Relaxed structures from a DFT study of an N vacancy near the interface of Si3N4 on the polar faces of GaN

They can include metastable forms and reference structures, such as a clean host or a free molecule. Learned potentials proposed many of the starting structures, and made any amorphous part.

A reaction's end (Ga75H23N145Si50, charge +1), relaxed in r2SCAN:
293
Lattice="11.4786 0 0 -0.4415 11.4701 0 -0.2932 -0.2245 23.9293" pbc="T T T"
H 7.209 10.355 0.01
N 10.158 1.236 0.441
N 0.031 6.628 0.543
N 9.182 4.4 0.678
N 1.685 0.438 0.837
N 6.99 1.972 0.801
N 3.837 2.714 0.838
N 0.763 3.562 0.832
N 6.127 4.981 0.755
N 2.168 8.862 0.808
N 10.534 9.638 0.777
N 4.301 11.097 0.783
N 3.062 5.77 0.852
N 8.3 7.356 0.924
N 5.252 8.08 0.872
N 7.408 10.42 0.998
Ga 8.736 2.5 1.243
Ga 1.796 7.032 1.328
Ga 10.133 7.839 1.326
Ga 9.223 10.982 1.29
Ga 6.519 0.284 1.449
Ga 3.371 0.905 1.449
Ga 0.399 1.68 1.353
Ga 5.686 3.176 1.401
Ga 10.947 4.865 1.397
Ga 7.84 5.552 1.435
Ga 4.753 6.262 1.398
Ga 0.844 10.186 1.358
Ga 2.581 4.084 1.455
Ga 6.983 8.629 1.513
Ga 3.913 9.344 1.481
N 0.353 1.739 3.336
N 8.794 2.51 3.271
N 10.966 4.818 3.32
N 1.716 7.098 3.318
N 10.101 7.848 3.316
N 0.82 10.128 3.343
N 9.209 10.95 3.28
N 6.528 0.206 3.402
N 3.47 0.951 3.404
N 5.648 3.262 3.367
N 2.568 4.005 3.404
N 7.866 5.537 3.358
N 4.817 6.321 3.375
N 6.98 8.631 3.423
N 3.904 9.372 3.403
Ga -0.013 6.577 3.929
Ga 8.297 7.331 3.927
Ga 10.532 9.682 3.909
Ga 1.682 0.454 3.982
Ga 10.087 1.244 3.988
Ga 7.01 2.003 3.955
Ga 3.898 2.735 4.024
Ga 0.805 3.503 3.989
Ga 9.209 4.27 3.974
Ga 6.094 5.027 4.009
Ga 3.031 5.806 3.968
Ga 5.218 8.09 4.042
Ga 2.123 8.867 4.006
Ga 7.447 10.435 3.989
Ga 4.34 11.164 4.051
N 7.009 1.996 5.931
N 9.217 4.288 5.936
N 3.023 5.806 5.941
N -0.021 6.568 5.887
N 8.291 7.352 5.882
N 10.529 9.663 5.915
N 7.452 10.419 5.947
N 1.681 0.451 5.961
N 10.091 1.22 5.958
N 3.899 2.742 5.978
N 0.811 3.507 5.952
N 6.108 5.035 5.958
N 5.221 8.101 5.983
N 2.129 8.88 5.96
N 4.341 11.165 5.997
Ga 10.096 7.857 6.159
Ga 6.557 0.218 6.595
Ga 3.441 0.966 6.622
Ga 0.378 1.728 6.626
Ga 8.764 2.497 6.588
Ga 5.669 3.243 6.592
Ga 2.58 4.024 6.599
Ga 10.996 4.783 6.586
Ga 7.864 5.554 6.556
Ga 4.781 6.305 6.595
Ga 1.728 7.094 6.578
Ga 6.99 8.642 6.559
Ga 3.894 9.38 6.606
Ga 0.816 10.148 6.63
Ga 9.202 10.915 6.618
H 9.715 6.353 7.48
H 9.885 6.964 7.932
N 8.769 2.505 8.542
N 5.668 3.241 8.544
N 7.872 5.597 8.515
N 4.786 6.296 8.545
N 1.721 7.103 8.527
N 6.998 8.641 8.51
N 3.891 9.364 8.547
N 6.551 0.201 8.558
N 3.435 0.961 8.578
N 0.387 1.732 8.598
N 2.578 4.021 8.559
N 11.013 4.823 8.56
N 0.791 10.129 8.595
N 9.227 10.881 8.574
Ga 9.21 4.31 9.144
Ga 5.218 8.088 9.149
Ga 10.093 1.214 9.205
Ga 6.997 1.986 9.193
Ga 3.895 2.745 9.222
Ga 6.116 5.016 9.171
Ga 3.022 5.793 9.207
Ga 0.025 6.599 9.236
Ga 8.248 7.38 9.215
Ga 2.136 8.876 9.235
Ga 7.448 10.414 9.199
Ga 4.319 11.149 9.181
Ga 1.691 0.432 9.29
Ga 0.842 3.509 9.258
Ga 10.52 9.572 9.308
N 10.062 1.24 11.14
N 9.198 4.343 11.062
N 6.139 4.984 11.116
N 3.006 5.802 11.149
N -0.054 6.629 11.115
N 8.342 7.377 11.089
N 5.249 8.05 11.08
N 4.279 11.094 11.113
N 6.994 1.964 11.157
N 3.895 2.755 11.173
N 0.83 3.523 11.249
N 2.148 8.831 11.187
N 7.431 10.397 11.163
N 1.715 0.421 11.265
N 10.556 9.745 11.353
Ga 6.475 0.161 11.724
Ga 8.774 2.561 11.708
Ga 10.959 4.848 11.689
Ga 4.798 6.253 11.718
Ga 6.987 8.606 11.739
Ga 5.664 3.212 11.787
Ga 7.864 5.606 11.75
Ga 10.098 7.91 11.772
Ga 3.934 9.288 11.766
Ga 3.485 0.961 11.87
Ga 0.352 1.702 11.863
Ga 2.607 4.047 11.937
Ga 1.697 7.054 11.854
Ga 9.128 11.002 11.892
Ga 0.933 10.104 12.031
H 3.731 1.106 13.444
H 0.21 1.51 13.398
N 6.106 -0.007 13.553
N 8.948 2.946 13.558
N 10.794 5.191 13.607
N 5.014 6.098 13.608
N 6.985 8.275 13.611
N 8.08 5.767 13.654
N 9.999 7.809 13.656
N 2.953 4.272 13.804
N 1.407 7.12 13.76
N 4.063 8.677 13.751
N 9.03 -0.016 13.939
N 5.581 3.126 13.869
H -0.016 4.524 14.033
N 1.572 9.808 13.966
H 6.553 3.376 14.09
Si 9.15 4.563 14.104
H 4.267 9.613 14.138
Si 8.402 7.411 14.172
Si 5.495 7.603 14.212
Si -0.213 6.827 14.288
Si 4.559 4.642 14.365
H 0.453 2.646 14.466
Si 2.388 8.332 14.5
H 9.329 10.958 14.492
Si 5.608 1.322 14.592
Si 6.963 11.163 14.626
Si 8.84 1.706 14.72
N 0.554 3.391 15.159
N 7.263 1.364 15.287
Si 2.178 3.897 15.275
Si 0.896 10.589 15.26
N 1.521 0.797 15.507
N 10.671 10.632 15.683
N 3.373 2.728 15.849
N 9.204 4.313 15.768
N 4.66 0.448 15.907
N 10.102 1.825 15.914
N 5.695 7.638 15.918
N 8.47 7.848 15.872
N 6.59 10.162 15.932
N -0.384 6.777 16.03
N 4.714 4.823 16.092
Si 10.619 3.447 16.188
N 2.808 8.033 16.181
Si -0.1 0.792 16.289
Si 3.022 1.166 16.282
H 9.043 5.1 16.382
N 1.957 5.247 16.402
Si 7.04 8.578 16.455
Si 9.808 7.574 16.912
Si 4.378 7.918 16.915
N 1.291 10.018 16.9
Si 5.274 10.854 16.927
Si 4.542 3.33 16.987
H 6.432 2.055 17.074
Si 3.452 5.384 17.209
Si 0.506 5.739 17.166
Si -0.362 10.185 17.305
N 4.251 9.569 17.539
N 11.081 4.197 17.625
Si 2.513 9.161 17.613
N 5.699 2.349 17.725
H 6.814 6.033 17.844
N 2.593 1.341 17.928
N -0.141 0.304 18.009
N 10.307 8.904 17.95
N 9.4 6.421 18.098
N 4.067 6.686 18.11
N 6.858 0.108 18.179
N 3.499 3.99 18.201
N 7.088 8.756 18.163
H 2.047 0.6 18.341
N 0.609 6.736 18.599
H 8.743 2.128 18.661
Si 7.928 5.978 18.802
Si 2.672 2.719 18.937
Si 7.376 10.349 18.889
N 9.645 2.193 19.126
Si 10.065 3.874 19.061
Si 5.917 1.261 19.157
N 8.358 4.412 19.342
N 2.11 8.841 19.345
Si 10.364 0.672 19.422
Si 10.569 6.5 19.382
N 8.982 10.66 19.511
Si 6.504 8.113 19.728
Si 10.114 9.286 19.654
Si 4.28 6.265 19.833
Si 1.61 7.258 19.949
N 4.98 -0.079 19.957
N 1.3 3.017 19.967
N 3.814 2.288 20.121
N 10.931 4.966 20.086
N 5.432 4.889 20.172
N 2.569 5.849 20.28
N 7.5 6.849 20.256
N 9.902 7.76 20.327
N 4.896 7.912 20.282
N 6.643 9.742 20.326
N 6.402 2.459 20.375
Si 7.116 4.023 20.438
N 2.144 0.308 20.511
Si 1.13 4.644 20.615
N -0.025 9.877 20.611
Si 1.72 10.054 20.592
Si 3.777 0.729 20.797
Si 4.897 3.355 20.755
Si 4.783 9.725 20.81
N 10.992 0.926 21.138
Si 1.133 1.587 21.054
H -0.385 10.693 21.124
Si 8.695 7.363 21.475
H 0.168 8.226 21.527
N 0.708 7.361 21.569
N 3.14 9.867 21.686
Si 7.265 10.083 21.922
N 8.366 0.277 22.147
N 7.363 4.293 22.175
N 0.778 4.823 22.326
N 8.208 8.735 22.333
N 4.514 3.631 22.413
N 9.547 6.018 22.367
N 5.533 10.139 22.414
H 7.56 0.823 22.475
N 4.079 0.934 22.475
Si 9.804 1.254 22.49
N 1.676 2.292 22.538
N 10.122 3.028 22.517
H 5.496 6.12 22.559
Si -0.163 6.23 22.643
Si 8.969 4.388 22.829
Si 5.784 4.72 22.932
Si 3.428 2.401 23.043
Si 0.383 3.344 23.037
Si 4.053 10.823 22.96
H 1.941 8.645 23.715
H 10.165 9.392 23.684
H 7.961 7.286 23.84
H 4.982 7.908 23.781

A reaction's end (Ga75H23N145Si50, charge +1), relaxed in r2SCAN:
293
Lattice="11.4786 0 0 -0.4415 11.4701 0 -0.2932 -0.2245 23.9293" pbc="T T T"
H 7.23 10.34 0.016
N 10.15 1.228 0.448
N 0.019 6.623 0.546
N 9.175 4.395 0.682
N 6.982 1.963 0.802
N 3.826 2.709 0.839
N 0.75 3.559 0.838
N 6.112 4.976 0.756
N 2.147 8.855 0.832
N 10.524 9.631 0.785
N 4.291 11.089 0.783
N 1.67 0.427 0.854
N 3.038 5.771 0.869
N 8.284 7.348 0.92
N 5.238 8.076 0.874
N 7.406 10.411 1.007
Ga 8.729 2.491 1.245
Ga 10.117 7.833 1.331
Ga 9.221 10.971 1.313
Ga 6.513 0.273 1.448
Ga 0.388 1.676 1.361
Ga 5.676 3.167 1.399
Ga 10.939 4.867 1.412
Ga 7.828 5.544 1.435
Ga 4.736 6.258 1.399
Ga 1.769 7.027 1.359
Ga 0.823 10.178 1.387
Ga 3.36 0.897 1.452
Ga 2.568 4.078 1.461
Ga 6.972 8.62 1.52
Ga 3.897 9.338 1.484
N 0.34 1.736 3.346
N 8.786 2.49 3.273
N 10.953 4.823 3.338
N 10.079 7.835 3.307
N 9.208 10.927 3.303
N 6.519 0.191 3.404
N 3.456 0.94 3.407
N 5.635 3.247 3.363
N 2.553 3.996 3.409
N 7.85 5.52 3.353
N 4.795 6.312 3.374
N 1.676 7.088 3.353
N 6.966 8.618 3.428
N 3.885 9.363 3.407
N 0.791 10.117 3.371
Ga 8.292 7.315 3.934
Ga 1.666 0.446 3.987
Ga 10.079 1.225 3.997
Ga 6.999 1.99 3.952
Ga 3.883 2.727 4.021
Ga 0.788 3.502 3.998
Ga 9.196 4.255 3.969
Ga 6.075 5.016 3.999
Ga 3.008 5.801 3.972
Ga -0.066 6.591 3.988
Ga 5.203 8.08 4.037
Ga 2.104 8.861 4.019
Ga 10.511 9.635 3.967
Ga 7.441 10.421 3.994
Ga 4.33 11.154 4.051
N 7.001 1.98 5.93
N 9.206 4.264 5.93
N 6.079 5.013 5.944
N 2.997 5.805 5.944
N 8.243 7.305 5.86
N 1.671 0.447 5.966
N 10.087 1.198 5.971
N 3.882 2.737 5.975
N 0.792 3.51 5.963
N -0.087 6.579 5.961
N 5.195 8.092 5.976
N 2.112 8.878 5.975
N 10.507 9.599 5.972
N 7.453 10.404 5.957
N 4.337 11.158 6
Ga 9.995 7.808 6.419
Ga 7.845 5.518 6.524
Ga 6.967 8.621 6.537
Ga 6.557 0.202 6.595
Ga 3.437 0.961 6.617
Ga 0.372 1.728 6.627
Ga 8.757 2.478 6.582
Ga 5.656 3.227 6.582
Ga 2.565 4.021 6.597
Ga 10.965 4.787 6.589
Ga 4.765 6.294 6.582
Ga 1.7 7.093 6.583
Ga 3.88 9.374 6.606
Ga 0.798 10.146 6.635
Ga 9.212 10.887 6.629
H 9.545 7.53 8.036
N 8.776 2.49 8.539
N 5.668 3.222 8.536
N 7.844 5.51 8.47
N 4.795 6.29 8.535
N 1.751 7.117 8.532
N 6.981 8.634 8.492
N 3.902 9.37 8.548
N 6.578 0.187 8.561
N 3.476 0.985 8.574
N 0.393 1.749 8.607
N 2.577 4.03 8.562
N 10.988 4.857 8.552
N 0.874 10.212 8.605
N 9.263 10.856 8.604
Ga 9.208 4.299 9.131
Ga 8.194 7.287 9.071
Ga 5.218 8.087 9.136
Ga 10.097 1.228 9.211
Ga 7.003 1.976 9.19
Ga 3.908 2.76 9.221
Ga 6.105 4.99 9.155
Ga 3.041 5.801 9.203
Ga 0.087 6.57 9.244
H 10.792 8.201 9.248
Ga 2.157 8.894 9.243
Ga 7.468 10.389 9.205
Ga 4.342 11.152 9.178
Ga 1.754 0.497 9.297
Ga 0.84 3.528 9.255
Ga 10.679 9.839 9.462
N 9.219 4.344 11.049
N 8.406 7.395 10.961
N 10.076 1.249 11.146
N 6.166 4.994 11.102
N 3.026 5.81 11.146
N -0.027 6.617 11.121
N 5.271 8.05 11.069
N 4.297 11.101 11.113
N 7.007 1.966 11.156
N 3.916 2.773 11.174
N 0.843 3.531 11.246
N 2.163 8.844 11.197
N 7.458 10.399 11.168
N 1.748 0.447 11.278
N 10.593 9.803 11.435
Ga 6.494 0.16 11.722
Ga 8.784 2.57 11.704
Ga 10.974 4.849 11.694
Ga 7.902 5.631 11.704
Ga 4.821 6.255 11.71
Ga 10.133 7.925 11.742
Ga 7.027 8.591 11.691
Ga 5.689 3.226 11.788
Ga 3.959 9.29 11.762
Ga 3.52 0.981 11.874
Ga 0.368 1.714 11.866
Ga 2.621 4.058 11.935
Ga 1.718 7.06 11.857
Ga 9.13 11.031 11.943
Ga 0.984 10.133 12.079
H 0.217 1.517 13.4
N 6.118 -0.005 13.55
H 3.787 1.129 13.453
N 8.957 2.953 13.553
N 10.808 5.195 13.607
N 8.103 5.78 13.614
N 5.029 6.099 13.601
N 10.013 7.816 13.629
N 7.005 8.27 13.572
N 4.08 8.681 13.745
N 2.959 4.28 13.803
N 1.42 7.133 13.759
N 9.04 -0.006 13.947
N 5.592 3.137 13.866
H -0.006 4.529 14.039
N 1.603 9.823 13.982
H 6.562 3.385 14.096
Si 9.16 4.573 14.089
H 4.288 9.616 14.132
Si 8.418 7.42 14.152
Si 5.514 7.606 14.195
Si -0.203 6.836 14.279
Si 4.567 4.648 14.362
H 0.458 2.651 14.465
Si 2.408 8.336 14.502
H 9.338 10.97 14.506
Si 5.603 1.326 14.581
Si 6.969 11.176 14.629
Si 8.842 1.721 14.723
N 0.559 3.396 15.158
N 7.263 1.374 15.283
Si 2.184 3.902 15.274
Si 0.908 10.596 15.271
N 1.527 0.803 15.51
N 10.68 10.637 15.682
N 3.379 2.733 15.845
N 9.205 4.323 15.754
N 4.664 0.45 15.903
N 10.105 1.832 15.914
N 5.708 7.646 15.903
N 8.479 7.855 15.855
N 6.601 10.168 15.928
N -0.379 6.785 16.022
N 4.718 4.828 16.09
Si 10.62 3.456 16.182
N 2.82 8.035 16.179
Si -0.096 0.798 16.291
Si 3.029 1.172 16.282
H 9.042 5.107 16.373
N 1.96 5.252 16.4
Si 7.05 8.583 16.449
Si 9.812 7.578 16.905
Si 4.391 7.92 16.909
N 1.298 10.019 16.906
Si 5.28 10.858 16.925
Si 4.546 3.335 16.985
H 6.432 2.056 17.072
Si 3.455 5.388 17.207
Si 0.508 5.745 17.162
Si -0.357 10.189 17.307
N 4.26 9.569 17.535
N 11.079 4.204 17.619
Si 2.523 9.16 17.615
N 5.7 2.352 17.723
H 6.815 6.034 17.837
N 2.599 1.345 17.927
N 10.307 8.907 17.946
N -0.139 0.308 18.009
N 9.4 6.425 18.09
N 4.077 6.69 18.106
N 6.859 0.112 18.176
N 3.5 3.994 18.198
N 7.092 8.758 18.158
H 2.059 0.6 18.342
N 0.609 6.74 18.595
H 8.74 2.13 18.665
Si 7.929 5.98 18.797
Si 2.674 2.723 18.937
Si 7.376 10.352 18.887
N 9.647 2.195 19.121
Si 10.064 3.876 19.058
Si 5.916 1.264 19.156
N 8.358 4.415 19.339
N 2.114 8.84 19.343
Si 10.364 0.675 19.423
Si 10.569 6.501 19.377
N 8.983 10.662 19.507
Si 6.505 8.115 19.724
Si 10.113 9.285 19.651
Si 4.282 6.266 19.832
Si 1.609 7.258 19.95
N 4.98 -0.078 19.955
N 1.301 3.017 19.966
N 3.816 2.287 20.119
N 10.931 4.967 20.081
N 5.43 4.89 20.171
N 7.5 6.849 20.249
N 2.57 5.85 20.276
N 9.9 7.76 20.323
N 4.898 7.914 20.279
N 6.642 9.744 20.322
N 6.402 2.462 20.373
Si 7.115 4.027 20.437
N 2.143 0.309 20.508
Si 1.128 4.643 20.616
N -0.025 9.877 20.605
Si 1.72 10.054 20.589
Si 3.777 0.729 20.797
Si 4.896 3.355 20.756
Si 4.782 9.725 20.809
N 10.989 0.925 21.137
Si 1.13 1.587 21.054
H -0.385 10.691 21.12
Si 8.693 7.361 21.473
H 0.166 8.223 21.527
N 0.706 7.358 21.569
N 3.138 9.866 21.684
Si 7.26 10.083 21.921
N 8.362 0.276 22.146
N 7.358 4.294 22.176
N 0.773 4.819 22.327
N 8.205 8.734 22.328
N 4.508 3.63 22.412
N 9.544 6.015 22.365
N 5.53 10.139 22.411
H 7.557 0.823 22.476
N 4.076 0.932 22.475
Si 9.8 1.249 22.495
N 1.67 2.288 22.541
N 10.117 3.023 22.519
H 5.49 6.118 22.56
Si -0.166 6.227 22.647
Si 8.965 4.385 22.833
Si 5.777 4.718 22.934
Si 3.421 2.398 23.044
Si 0.375 3.341 23.042
Si 4.049 10.821 22.96
H 1.907 8.631 23.739
H 10.162 9.394 23.692
H 7.944 7.276 23.837
H 4.97 7.904 23.783

A reaction's end (Ga75H23N145Si50, charge +1), relaxed in HSE06:
293
Lattice="11.4786 0 0 -0.4415 11.4701 0 -0.2932 -0.2245 23.9293" pbc="T T T"
H 7.197 10.32 0.015
N 10.157 1.233 0.438
N 0.026 6.625 0.538
N 9.179 4.399 0.676
N 6.987 1.965 0.821
N 3.835 2.712 0.835
N 0.761 3.56 0.828
N 6.124 4.979 0.755
N 2.163 8.857 0.826
N 10.531 9.635 0.786
N 4.299 11.087 0.778
N 1.682 0.434 0.86
N 3.054 5.771 0.885
N 8.298 7.355 0.927
N 5.253 8.077 0.892
N 7.403 10.406 0.998
Ga 8.734 2.496 1.242
Ga 1.782 7.029 1.346
Ga 10.129 7.835 1.332
Ga 9.215 10.977 1.29
Ga 3.374 0.902 1.447
Ga 0.397 1.679 1.351
Ga 5.684 3.174 1.402
Ga 10.946 4.864 1.394
Ga 7.838 5.553 1.436
Ga 4.751 6.259 1.41
Ga 0.839 10.182 1.374
Ga 6.518 0.273 1.45
Ga 2.577 4.077 1.459
Ga 6.985 8.62 1.538
Ga 3.909 9.338 1.491
N 0.347 1.737 3.336
N 8.79 2.502 3.269
N 10.96 4.813 3.317
N 1.697 7.09 3.341
N 10.097 7.842 3.318
N 9.201 10.947 3.276
N 6.523 0.193 3.406
N 3.471 0.946 3.405
N 5.646 3.259 3.369
N 2.564 3.997 3.407
N 7.865 5.536 3.362
N 4.814 6.316 3.386
N 6.986 8.618 3.448
N 3.899 9.362 3.415
N 0.813 10.123 3.356
Ga 7.004 1.994 3.95
Ga 10.519 9.675 3.915
Ga 1.679 0.453 3.973
Ga 10.083 1.238 3.984
Ga 3.897 2.731 4.025
Ga 0.8 3.5 3.989
Ga 9.204 4.261 3.968
Ga 6.094 5.023 4.015
Ga 3.025 5.8 3.968
Ga -0.038 6.57 3.953
Ga 8.311 7.321 3.953
Ga 2.113 8.859 4.019
Ga 7.446 10.428 3.998
Ga 5.218 8.083 4.055
Ga 4.335 11.155 4.057
N 7.001 1.982 5.929
N 9.208 4.269 5.925
N 3.021 5.799 5.945
N -0.063 6.542 5.914
N 8.304 7.329 5.922
N 10.506 9.665 5.893
N 1.683 0.459 5.96
N 10.089 1.219 5.958
N 3.899 2.739 5.979
N 0.807 3.504 5.952
N 6.113 5.03 5.961
N 5.223 8.095 5.995
N 2.114 8.87 5.98
N 7.449 10.411 5.958
N 4.335 11.153 6.004
Ga 10.081 7.849 6.253
Ga 6.552 0.206 6.598
Ga 3.446 0.964 6.621
Ga 0.375 1.731 6.622
Ga 8.753 2.486 6.578
Ga 5.671 3.24 6.591
Ga 2.576 4.017 6.598
Ga 10.969 4.765 6.579
Ga 7.878 5.535 6.568
Ga 4.784 6.296 6.598
Ga 1.716 7.064 6.587
Ga 6.994 8.631 6.584
Ga 3.888 9.366 6.617
Ga 0.799 10.17 6.611
Ga 9.202 10.913 6.605
H 0.211 8.354 7.51
H 11.061 8.21 7.925
N 8.753 2.497 8.534
N 5.676 3.245 8.544
N 10.986 4.774 8.535
N 7.9 5.585 8.5
N 4.789 6.289 8.546
N 7.046 8.614 8.525
N 6.553 0.186 8.563
N 3.455 0.967 8.579
N 0.389 1.728 8.601
N 2.58 4.017 8.56
N 1.687 7.067 8.553
N 3.894 9.343 8.559
N 0.804 10.167 8.622
N 9.22 10.908 8.579
Ga 9.195 4.298 9.133
Ga 8.474 7.379 9.107
Ga 5.262 8.073 9.145
Ga 10.081 1.256 9.205
Ga 6.988 1.976 9.192
Ga 3.911 2.756 9.22
Ga 6.142 5.03 9.161
Ga 3.022 5.792 9.212
Ga -0.057 6.524 9.206
Ga 2.136 8.851 9.243
Ga 7.444 10.391 9.205
Ga 4.323 11.133 9.183
Ga 1.729 0.47 9.303
Ga 0.847 3.506 9.252
Ga 10.57 9.867 9.45
N 8.368 7.385 11.033
N 10.064 1.244 11.142
N 9.207 4.34 11.054
N 6.155 4.987 11.109
N -0.058 6.632 11.093
N 5.259 8.045 11.078
N 4.283 11.089 11.117
N 6.996 1.962 11.157
N 3.905 2.761 11.173
N 0.835 3.53 11.243
N 3.013 5.804 11.153
N 2.149 8.834 11.192
N 7.437 10.398 11.171
N 1.726 0.433 11.276
N 10.56 9.772 11.395
Ga 6.477 0.16 11.725
Ga 8.771 2.57 11.706
Ga 10.961 4.851 11.685
Ga 7.883 5.629 11.717
Ga 4.81 6.249 11.715
Ga 7.01 8.583 11.707
Ga 5.675 3.222 11.784
Ga 1.692 7.052 11.84
Ga 10.093 7.902 11.761
Ga 3.945 9.277 11.757
Ga 3.503 0.969 11.871
Ga 0.356 1.714 11.861
Ga 2.614 4.053 11.935
Ga 9.102 11.031 11.936
Ga 0.967 10.117 12.059
H 0.206 1.511 13.399
H 3.743 1.114 13.451
N 6.116 0.017 13.558
N 8.951 2.951 13.554
N 10.803 5.194 13.603
N 8.095 5.772 13.631
N 5.024 6.09 13.606
N 10.001 7.814 13.647
N 6.99 8.269 13.594
N 4.065 8.672 13.745
N 2.954 4.277 13.806
N 1.402 7.133 13.751
N 5.583 3.128 13.875
N 9.034 -0.003 13.95
H -0.012 4.53 14.034
N 1.581 9.816 13.973
H 6.551 3.383 14.097
Si 9.158 4.571 14.091
H 4.273 9.603 14.133
Si 8.404 7.411 14.162
Si 5.502 7.599 14.2
Si -0.215 6.833 14.281
Si 4.557 4.641 14.368
H 0.463 2.649 14.477
Si 2.393 8.333 14.495
H 9.331 10.977 14.509
Si 5.614 1.339 14.597
Si 6.963 11.182 14.634
Si 8.845 1.725 14.728
N 0.562 3.398 15.163
N 7.269 1.375 15.296
Si 2.183 3.909 15.281
Si 0.905 10.596 15.268
N 1.531 0.802 15.513
N 10.681 10.645 15.681
N 3.377 2.739 15.849
N 9.21 4.317 15.753
N 4.666 0.464 15.907
N 10.113 1.835 15.912
N 5.697 7.645 15.908
N 8.47 7.85 15.864
N 6.594 10.171 15.931
N -0.388 6.78 16.023
N 4.706 4.829 16.096
Si 10.623 3.458 16.181
N 2.811 8.038 16.177
Si -0.089 0.802 16.29
Si 3.031 1.178 16.284
H 9.043 5.098 16.373
N 1.953 5.253 16.408
Si 7.04 8.584 16.445
Si 9.807 7.576 16.906
Si 4.383 7.926 16.908
N 1.292 10.021 16.9
Si 5.277 10.864 16.925
Si 4.538 3.338 16.991
H 6.42 2.049 17.075
Si 3.447 5.391 17.211
Si 0.496 5.746 17.164
Si -0.361 10.192 17.303
N 4.25 9.575 17.526
N 11.074 4.211 17.62
Si 2.517 9.161 17.606
N 5.689 2.349 17.724
H 6.814 6.046 17.847
N 2.594 1.354 17.926
N 10.304 8.909 17.94
N -0.138 0.309 18.006
N 9.403 6.425 18.095
N 4.067 6.696 18.106
N 6.847 0.116 18.178
N 3.502 4 18.207
N 7.085 8.764 18.156
H 2.052 0.611 18.339
N 0.606 6.745 18.592
H 8.737 2.142 18.695
Si 7.932 5.987 18.802
Si 2.679 2.724 18.941
Si 7.37 10.357 18.882
N 9.656 2.205 19.12
Si 10.066 3.887 19.057
Si 5.902 1.272 19.157
N 8.36 4.423 19.344
N 2.115 8.842 19.336
Si 10.368 0.68 19.42
Si 10.571 6.509 19.381
N 8.981 10.669 19.498
Si 10.111 9.293 19.641
Si 6.504 8.12 19.72
Si 4.28 6.273 19.827
Si 1.607 7.261 19.939
N 4.982 -0.077 19.957
N 1.309 3.027 19.969
N 3.826 2.281 20.116
N 10.936 4.975 20.081
N 5.43 4.898 20.181
N 2.568 5.857 20.272
N 7.5 6.855 20.252
N 9.897 7.771 20.321
N 4.898 7.921 20.273
N 6.644 9.747 20.32
N 6.402 2.474 20.367
Si 7.111 4.041 20.437
N 2.144 0.314 20.503
Si 1.133 4.655 20.612
N -0.022 9.885 20.588
Si 1.722 10.058 20.576
Si 3.777 0.723 20.8
Si 4.9 3.356 20.756
Si 4.786 9.733 20.802
Si 1.136 1.595 21.05
N 10.995 0.931 21.136
H -0.379 10.698 21.103
Si 8.692 7.368 21.469
H 0.152 8.218 21.499
N 0.697 7.358 21.55
N 3.143 9.881 21.671
Si 7.267 10.085 21.916
N 8.373 0.273 22.147
N 7.361 4.299 22.174
N 0.777 4.825 22.322
N 8.202 8.735 22.329
N 4.514 3.627 22.412
N 9.544 6.021 22.361
N 5.534 10.142 22.404
H 7.566 0.822 22.457
N 4.075 0.932 22.476
Si 9.808 1.254 22.493
N 1.677 2.295 22.536
N 10.122 3.028 22.519
H 5.485 6.116 22.562
Si -0.169 6.228 22.634
Si 8.968 4.39 22.828
Si 5.781 4.717 22.93
Si 3.426 2.399 23.041
Si 0.38 3.345 23.033
Si 4.054 10.822 22.953
H 1.932 8.637 23.735
H 10.167 9.388 23.696
H 7.958 7.294 23.846
H 4.991 7.905 23.803
